Relaxed structures: F-43m HoNiSb(100) on I4/mmm Rb2HgO2(001)

4 cells of HoNiSb(100) on 5 of Rb2HgO2(001), with [01-1] along [2-10]; the film is strained by +3.0% and +3.0% in the plane and −1.2% along its normal. The learned potential PET-MAD placed the film on the substrate, for up to three pairs of terminations. DFT then relaxed up to 6 Å on each side of the interface, with the rest of the substrate held and the rest of the film rigid, and the same atoms of each slab alone.

The interface (15 Hg, 32 Ho, 32 Ni, 30 O, 30 Rb and 32 Sb atoms), relaxed in r2SCAN+rVV10:
171
Lattice="4.0872 8.1744 0 -8.1744 4.0872 0 0 0 60.48" pbc="T T F"
Rb -2.037 2.052 7.528
Rb -6.124 6.139 7.528
Rb -2.037 6.139 7.528
Rb 2.05 6.139 7.528
Rb -2.037 10.226 7.528
O -8.166 4.098 8.029
O -4.078 4.098 8.029
O 0.009 4.098 8.029
O -4.079 8.185 8.029
O 0.009 8.185 8.029
Hg 0.004 0.006 9.998
Hg -4.083 4.093 9.998
Hg 0.004 4.093 9.998
Hg -4.083 8.18 9.998
Hg 0.004 8.18 9.998
O 0 0 11.967
O -4.087 4.087 11.967
O 0 4.087 11.967
O -4.087 8.174 11.967
O 0 8.174 11.967
Rb -2.044 2.044 12.37
Rb -6.131 6.131 12.37
Rb -2.044 6.131 12.37
Rb 2.044 6.131 12.37
Rb -2.044 10.218 12.37
Rb 0 0 14.728
Rb -4.087 4.087 14.728
Rb 0 4.087 14.728
Rb -4.087 8.174 14.728
Rb 0 8.174 14.728
O -2.044 2.044 15.131
O -6.131 6.131 15.131
O -2.044 6.131 15.131
O 2.044 6.131 15.131
O -2.044 10.218 15.131
Hg -2.044 2.044 17.114
Hg -6.131 6.131 17.114
Hg -2.044 6.131 17.114
Hg 2.044 6.131 17.114
Hg -2.044 10.218 17.114
O -2.044 2.044 19.098
O -6.131 6.131 19.098
O -2.044 6.131 19.098
O 2.044 6.131 19.098
O -2.044 10.218 19.098
Rb 0 0 19.501
Rb -4.087 4.087 19.501
Rb 0 4.087 19.501
Rb -4.087 8.174 19.501
Rb 0 8.174 19.501
Rb -2.044 2.044 21.859
Rb -6.131 6.131 21.859
Rb -2.044 6.131 21.859
Rb 2.044 6.131 21.859
Rb -2.044 10.218 21.859
O -4.088 4.07 22.162
O 0.025 4.09 22.212
O -4.111 8.173 22.212
O 0.002 8.193 22.162
O 0.001 0.001 22.803
Hg -4.175 4.065 24.128
Hg 0.081 8.187 24.128
Hg 0.007 4.06 24.18
Hg -4.099 8.191 24.18
Hg 4.085 8.169 24.764
O -0.03 4.031 26.14
O -4.247 4.069 26.079
O -4.07 8.207 26.141
O 0.145 8.17 26.079
Rb -2.048 6.121 26.411
Rb 1.971 6.048 26.638
Rb -6.068 6.195 26.637
Rb -2.177 2.267 26.691
Rb -1.924 9.974 26.692
O 4.079 8.157 26.796
Ni -4.089 12.254 28.644
Ni -2.046 6.122 29.464
Sb 0.985 1.974 30.1
Sb -3.093 4.015 30.104
Sb -0.999 8.229 30.104
Sb -5.077 10.27 30.1
Ho -6.135 3.083 30.183
Ho 0.138 5.001 30.179
Ho -4.23 7.243 30.179
Ho 2.044 9.161 30.183
Ni -1.017 3.027 31.721
Ni -5.133 5.102 31.721
Ni 1.042 7.141 31.721
Ni -3.075 9.216 31.72
Ho -3.064 4.085 33.227
Sb 0.003 5.096 33.232
Ho -7.158 6.113 33.231
Sb -4.094 7.148 33.231
Ho -1.028 8.159 33.227
Sb 2.035 9.188 33.246
Ho -5.108 10.218 33.231
Sb -2.04 11.23 33.246
Ni -2.046 6.122 34.776
Ni -6.133 8.165 34.776
Ni -0.002 10.209 34.776
Ni -4.089 12.252 34.776
Sb -3.068 4.078 36.326
Ho -0.002 5.1 36.326
Sb -7.155 6.122 36.326
Ho -4.089 7.144 36.326
Sb -1.024 8.165 36.326
Ho 2.041 9.187 36.326
Sb -5.111 10.209 36.326
Ho -2.046 11.231 36.326
Ni -1.024 3.056 37.876
Ni -5.111 5.1 37.876
Ni 1.02 7.144 37.876
Ni -3.068 9.187 37.876
Ho -3.068 4.078 39.426
Sb -0.002 5.1 39.426
Ho -7.155 6.122 39.426
Sb -4.089 7.144 39.426
Ho -1.024 8.165 39.426
Sb 2.041 9.187 39.426
Ho -5.111 10.209 39.426
Sb -2.046 11.231 39.426
Ni -2.046 6.122 40.975
Ni -6.133 8.165 40.975
Ni -0.002 10.209 40.975
Ni -4.089 12.252 40.975
Sb -3.068 4.078 42.525
Ho -0.002 5.1 42.525
Sb -7.155 6.122 42.525
Ho -4.089 7.144 42.525
Sb -1.024 8.165 42.525
Ho 2.041 9.187 42.525
Sb -5.111 10.209 42.525
Ho -2.046 11.231 42.525
Ni -1.024 3.056 44.075
Ni -5.111 5.1 44.075
Ni 1.02 7.144 44.075
Ni -3.068 9.187 44.075
Ho -3.068 4.078 45.625
Sb -0.002 5.1 45.625
Ho -7.155 6.122 45.625
Sb -4.089 7.144 45.625
Ho -1.024 8.165 45.625
Sb 2.041 9.187 45.625
Ho -5.111 10.209 45.625
Sb -2.046 11.231 45.625
Ni -2.046 6.122 47.175
Ni -6.133 8.165 47.175
Ni -0.002 10.209 47.175
Ni -4.089 12.252 47.175
Sb -3.06 4.088 48.733
Ho 0.007 5.098 48.738
Sb -7.155 6.113 48.734
Ho -4.093 7.15 48.738
Sb -1.024 8.157 48.734
Ho 2.038 9.194 48.738
Sb -5.104 10.219 48.733
Ho -2.036 11.228 48.738
Ni -1.021 3.06 50.281
Ni -5.108 5.103 50.28
Ni 1.023 7.147 50.28
Ni -3.064 9.191 50.281
Ho -3.019 4.169 51.825
Ho -7.191 6.043 51.829
Ho -1.06 8.087 51.829
Ho -5.063 10.299 51.825
Sb 0.011 5.102 51.893
Sb -4.093 7.154 51.894
Sb 2.038 9.197 51.894
Sb -2.032 11.233 51.893
Ni -6.129 8.168 52.908
Ni 0.002 10.211 52.908

The strained slab of F-43m HoNiSb(100) alone (32 Ho, 32 Ni and 32 Sb atoms), relaxed in r2SCAN+rVV10:
96
Lattice="4.0872 8.1744 0 -8.1744 4.0872 0 0 0 38.4" pbc="T T F"
Ni -2.043 6.12 7.404
Ni -4.086 12.251 7.404
Sb -3.071 4.066 8.319
Sb -7.147 6.131 8.319
Sb -1.016 8.175 8.319
Sb -5.114 10.197 8.319
Ho 0.079 5.059 8.401
Ho -4.166 7.182 8.401
Ho 1.965 9.225 8.401
Ho -1.965 11.19 8.401
Ni -1.021 3.054 9.947
Ni -5.108 5.098 9.947
Ni 1.023 7.142 9.947
Ni -3.065 9.185 9.947
Ho -3.059 4.087 11.45
Ho -7.157 6.109 11.45
Ho -1.026 8.153 11.45
Ho -5.103 10.218 11.45
Sb 0.008 5.095 11.46
Sb -4.093 7.145 11.46
Sb 2.038 9.189 11.46
Sb -2.035 11.225 11.46
Ni -2.042 6.12 12.999
Ni -6.129 8.164 12.999
Ni 0.002 10.207 12.999
Ni -4.085 12.251 12.999
Sb -3.063 4.076 14.549
Ho 0.002 5.098 14.549
Sb -7.151 6.12 14.549
Ho -4.085 7.142 14.549
Sb -1.02 8.164 14.549
Ho 2.045 9.185 14.549
Sb -5.107 10.207 14.549
Ho -2.042 11.229 14.549
Ni -1.02 3.055 16.099
Ni -5.107 5.098 16.099
Ni 1.024 7.142 16.099
Ni -3.063 9.185 16.099
Ho -3.063 4.076 17.649
Sb 0.002 5.098 17.649
Ho -7.151 6.12 17.649
Sb -4.085 7.142 17.649
Ho -1.02 8.164 17.649
Sb 2.045 9.185 17.649
Ho -5.107 10.207 17.649
Sb -2.042 11.229 17.649
Ni -2.042 6.12 19.199
Ni -6.129 8.164 19.199
Ni 0.002 10.207 19.199
Ni -4.085 12.251 19.199
Sb -3.063 4.076 20.748
Ho 0.002 5.098 20.748
Sb -7.151 6.12 20.748
Ho -4.085 7.142 20.748
Sb -1.02 8.164 20.748
Ho 2.045 9.185 20.748
Sb -5.107 10.207 20.748
Ho -2.042 11.229 20.748
Ni -1.02 3.055 22.298
Ni -5.107 5.098 22.298
Ni 1.024 7.142 22.298
Ni -3.063 9.185 22.298
Ho -3.063 4.076 23.848
Sb 0.002 5.098 23.848
Ho -7.151 6.12 23.848
Sb -4.085 7.142 23.848
Ho -1.02 8.164 23.848
Sb 2.045 9.185 23.848
Ho -5.107 10.207 23.848
Sb -2.042 11.229 23.848
Ni -2.042 6.12 25.398
Ni -6.129 8.164 25.398
Ni 0.002 10.207 25.398
Ni -4.085 12.251 25.398
Sb -3.056 4.086 26.956
Ho 0.011 5.096 26.961
Sb -7.151 6.112 26.957
Ho -4.089 7.148 26.961
Sb -1.02 8.155 26.957
Ho 2.042 9.192 26.961
Sb -5.1 10.217 26.956
Ho -2.032 11.226 26.961
Ni -1.016 3.058 28.504
Ni -5.104 5.101 28.503
Ni 1.027 7.145 28.503
Ni -3.06 9.189 28.504
Ho -3.015 4.167 30.048
Ho -5.059 10.298 30.048
Sb 0.015 5.1 30.116
Ho -7.187 6.041 30.052
Sb -4.089 7.152 30.117
Ho -1.056 8.085 30.052
Sb 2.042 9.195 30.117
Sb -2.028 11.231 30.116
Ni -6.125 8.166 31.131
Ni 0.006 10.209 31.131
